Relaxed structures: Fm-3m LaTe(100) on P63/mmc MoSe2(0001)

7 cells of LaTe(100) on 15 of MoSe2(0001), with [01-3] along [1-210]; the film is strained by +0.5% and −3.3% in the plane and +0.6% along its normal. The learned potential PET-MAD placed the film on the substrate, for up to three pairs of terminations. DFT then relaxed up to 6 Å on each side of the interface, with the rest of the substrate held and the rest of the film rigid, and the same atoms of each slab alone.

The interface (28 La, 60 Mo, 120 Se and 28 Te atoms), relaxed in r2SCAN+rVV10:
236
Lattice="-4.9649 -8.5995 0 11.5849 -8.5995 0 0 0 50.4" pbc="T T F"
Se 3.315 -13.377 7.114
Se 6.625 -13.377 7.114
Se -1.65 -10.511 7.114
Se 1.66 -10.511 7.114
Se 4.97 -10.511 7.114
Se 8.28 -10.511 7.114
Se -3.305 -7.644 7.114
Se 0.005 -7.644 7.114
Se 3.315 -7.644 7.114
Se 6.625 -7.644 7.114
Se 9.935 -7.644 7.114
Se -1.65 -4.778 7.114
Se 1.66 -4.778 7.114
Se 4.97 -4.778 7.114
Se 0.005 -1.911 7.114
Mo 6.623 -15.289 8.769
Mo 1.658 -12.423 8.769
Mo 4.968 -12.422 8.769
Mo 8.278 -12.423 8.769
Mo -3.307 -9.556 8.769
Mo 0.003 -9.556 8.769
Mo 3.313 -9.556 8.769
Mo 6.623 -9.556 8.769
Mo 9.933 -9.556 8.769
Mo -1.652 -6.69 8.769
Mo 1.658 -6.69 8.769
Mo 4.968 -6.689 8.769
Mo 8.278 -6.69 8.769
Mo 0.003 -3.823 8.769
Mo 3.313 -3.823 8.769
Se 3.312 -13.379 10.418
Se 6.622 -13.379 10.418
Se -1.653 -10.512 10.418
Se 1.657 -10.512 10.418
Se 4.967 -10.512 10.418
Se 8.277 -10.512 10.418
Se -3.308 -7.646 10.418
Se 0.002 -7.646 10.418
Se 3.312 -7.646 10.418
Se 6.622 -7.646 10.418
Se 9.932 -7.646 10.418
Se -1.653 -4.779 10.418
Se 1.657 -4.779 10.418
Se 4.967 -4.779 10.418
Se 0.002 -1.913 10.418
Se 6.62 -15.288 13.703
Se 1.655 -12.422 13.703
Se 4.965 -12.422 13.703
Se 8.275 -12.422 13.703
Se -3.31 -9.555 13.703
Se 0 -9.555 13.703
Se 3.31 -9.555 13.703
Se 6.62 -9.555 13.703
Se 9.93 -9.555 13.703
Se -1.655 -6.689 13.703
Se 1.655 -6.689 13.703
Se 4.965 -6.689 13.703
Se 8.275 -6.689 13.703
Se 0 -3.822 13.703
Se 3.31 -3.822 13.703
Mo 3.31 -13.377 15.362
Mo 6.62 -13.377 15.362
Mo -1.655 -10.511 15.362
Mo 1.655 -10.511 15.362
Mo 4.965 -10.511 15.362
Mo 8.275 -10.511 15.362
Mo -3.31 -7.644 15.362
Mo 0 -7.644 15.362
Mo 3.31 -7.644 15.362
Mo 6.62 -7.644 15.362
Mo 9.93 -7.644 15.362
Mo -1.655 -4.777 15.362
Mo 1.655 -4.778 15.362
Mo 4.965 -4.777 15.362
Mo 0 -1.911 15.362
Se 6.62 -15.288 17.021
Se 1.655 -12.422 17.021
Se 4.965 -12.422 17.021
Se 8.275 -12.422 17.021
Se -3.31 -9.555 17.021
Se 0 -9.555 17.021
Se 3.31 -9.555 17.021
Se 6.62 -9.555 17.021
Se 9.93 -9.555 17.021
Se -1.655 -6.689 17.021
Se 1.655 -6.689 17.021
Se 4.965 -6.689 17.021
Se 8.275 -6.689 17.021
Se 0 -3.822 17.021
Se 3.31 -3.822 17.021
Se 3.31 -13.377 20.266
Se 6.62 -13.377 20.266
Se -1.655 -10.511 20.266
Se 1.655 -10.511 20.266
Se 4.965 -10.511 20.266
Se 8.275 -10.511 20.266
Se -3.31 -7.644 20.266
Se 0 -7.644 20.266
Se 3.31 -7.644 20.266
Se 6.62 -7.644 20.266
Se 9.93 -7.644 20.266
Se -1.655 -4.777 20.266
Se 1.655 -4.778 20.266
Se 4.965 -4.777 20.266
Se 0 -1.911 20.266
Mo 6.62 -15.288 21.925
Mo 1.655 -12.422 21.925
Mo 4.965 -12.422 21.925
Mo 8.275 -12.422 21.925
Mo -3.31 -9.555 21.925
Mo 0 -9.555 21.925
Mo 3.31 -9.555 21.925
Mo 6.62 -9.555 21.925
Mo 9.93 -9.555 21.925
Mo -1.655 -6.689 21.925
Mo 1.655 -6.689 21.925
Mo 4.965 -6.689 21.925
Mo 8.275 -6.689 21.925
Mo 0 -3.822 21.925
Mo 3.31 -3.822 21.925
Se 3.31 -13.377 23.584
Se 6.62 -13.377 23.584
Se -1.655 -10.511 23.584
Se 1.655 -10.511 23.584
Se 4.965 -10.511 23.584
Se 8.275 -10.511 23.584
Se -3.31 -7.644 23.584
Se 0 -7.644 23.584
Se 3.31 -7.644 23.584
Se 6.62 -7.644 23.584
Se 9.93 -7.644 23.584
Se -1.655 -4.777 23.584
Se 1.655 -4.778 23.584
Se 4.965 -4.777 23.584
Se 0 -1.911 23.584
Se 1.631 -6.712 26.744
Se 6.636 -15.291 26.825
Se 1.675 -12.408 26.755
Se 4.983 -12.424 26.786
Se -3.31 -9.561 26.812
Se 3.312 -9.57 26.782
Se 9.935 -9.554 26.809
Se 0.007 -9.546 26.845
Se 6.67 -9.536 26.774
Se -1.696 -6.745 26.81
Se 4.968 -6.684 26.76
Se -0.028 -3.81 26.831
Se 3.307 -3.833 26.77
Se 8.311 -12.427 26.852
Se 8.318 -6.682 26.853
Mo 5.014 -10.492 28.413
Mo 3.295 -7.628 28.413
Mo 6.586 -7.642 28.447
Mo 1.664 -4.838 28.416
Mo 5.001 -4.772 28.418
Mo 6.617 -13.376 28.475
Mo 3.29 -13.301 28.468
Mo 1.685 -10.565 28.47
Mo -1.681 -10.54 28.46
Mo 8.286 -10.47 28.495
Mo -3.341 -7.685 28.517
Mo 10.009 -7.688 28.49
Mo 0.004 -7.585 28.469
Mo -1.642 -4.88 28.481
Mo 0.001 -1.851 28.484
Se 4.981 -12.351 30.101
Se 8.304 -12.444 30.124
Se -0.004 -9.557 30.092
Se 3.37 -9.544 30.081
Se 6.625 -9.514 30.129
Se 4.911 -6.666 30.086
Se 8.276 -6.671 30.076
Se 3.309 -3.893 30.056
Se 0.025 -3.834 30.096
Se 6.629 -15.234 30.222
Se 1.645 -12.423 30.193
Se -3.266 -9.612 30.202
Se 9.942 -9.557 30.23
Se -1.702 -6.756 30.226
Se 1.696 -6.689 30.153
La 5.256 -10.073 32.815
La 9.318 -7.595 32.804
La 0.195 -2.508 32.839
La 8.027 -13.662 33.019
La -0.959 -8.657 32.973
La 2.928 -6.278 33.108
La 1.619 -12.463 33.398
Te 8.519 -10.596 33.427
Te 2.163 -9.345 33.388
Te 6.116 -7.025 33.39
Te -0.301 -5.582 33.418
Te 3.402 -3.13 33.408
Te 4.817 -13.149 33.476
Te -4.112 -8.111 33.491
Te 5.42 -9.988 36.406
Te -0.952 -8.729 36.441
Te 9.219 -7.53 36.432
Te 0.224 -2.59 36.416
Te 8.035 -13.661 36.458
Te 2.835 -6.284 36.478
La 4.828 -13.057 36.643
Te 1.638 -12.438 36.624
La 8.613 -10.589 36.627
La 2.238 -9.363 36.59
La 6.022 -6.915 36.596
La -0.353 -5.659 36.621
La 3.422 -3.208 36.607
La -4.143 -8.128 36.665
Te 4.837 -13.044 39.748
Te 8.62 -10.587 39.748
Te 2.236 -9.359 39.748
Te -4.147 -8.13 39.748
Te 6.019 -6.902 39.748
Te -0.365 -5.673 39.748
Te 3.418 -3.216 39.748
La 8.03 -13.659 39.932
La 1.647 -12.431 39.932
La 5.429 -9.974 39.932
La -0.954 -8.745 39.932
La 9.212 -7.517 39.932
La 2.829 -6.288 39.932
La 0.228 -2.603 39.932
La 4.839 -13.038 42.837
La 8.622 -10.581 42.837
La 2.238 -9.352 42.837
La -4.145 -8.124 42.837
La 6.021 -6.895 42.837
La -0.363 -5.667 42.837
La 3.42 -3.21 42.837
Te 8.031 -13.653 43.285
Te 1.648 -12.424 43.285
Te 5.43 -9.967 43.285
Te -0.953 -8.739 43.285
Te 9.213 -7.51 43.285
Te 2.83 -6.282 43.285
Te 0.229 -2.596 43.285

The strained slab of Fm-3m LaTe(100) alone (28 La and 28 Te atoms), relaxed in r2SCAN+rVV10:
56
Lattice="-4.9649 -8.5995 0 11.5849 -8.5995 0 0 0 24" pbc="T T F"
Te 4.83 -13.047 6.879
Te 8.613 -10.59 6.879
Te 2.229 -9.362 6.879
Te -4.154 -8.133 6.879
Te 6.012 -6.905 6.879
Te -0.371 -5.676 6.879
Te 3.412 -3.219 6.879
La 8.022 -13.662 7.373
La 1.638 -12.433 7.373
La 5.421 -9.976 7.373
La -0.962 -8.748 7.373
La 9.204 -7.519 7.373
La 2.82 -6.291 7.373
La 0.22 -2.605 7.373
La 4.83 -13.049 10.211
La 8.613 -10.592 10.211
La 2.229 -9.364 10.21
La -4.154 -8.135 10.211
La 6.012 -6.907 10.211
La -0.372 -5.678 10.21
La 3.411 -3.221 10.211
Te 8.022 -13.664 10.508
Te 1.639 -12.435 10.508
Te 5.421 -9.978 10.508
Te -0.962 -8.75 10.508
Te 9.204 -7.521 10.508
Te 2.821 -6.293 10.508
Te 0.22 -2.607 10.508
Te 4.826 -13.048 13.537
Te 8.609 -10.591 13.537
Te 2.225 -9.363 13.537
Te -4.158 -8.134 13.537
Te 6.008 -6.906 13.537
Te -0.375 -5.677 13.537
Te 3.408 -3.22 13.537
La 8.019 -13.663 13.721
La 1.636 -12.435 13.721
La 5.419 -9.978 13.721
La -0.965 -8.749 13.721
La 9.202 -7.521 13.721
La 2.818 -6.292 13.721
La 0.217 -2.607 13.721
La 4.828 -13.042 16.626
La 8.611 -10.585 16.626
La 2.227 -9.356 16.626
La -4.156 -8.128 16.626
La 6.01 -6.899 16.626
La -0.373 -5.671 16.626
La 3.41 -3.214 16.626
Te 8.02 -13.657 17.074
Te 1.637 -12.428 17.074
Te 5.42 -9.971 17.074
Te -0.964 -8.743 17.074
Te 9.202 -7.514 17.074
Te 2.819 -6.286 17.074
Te 0.218 -2.6 17.074
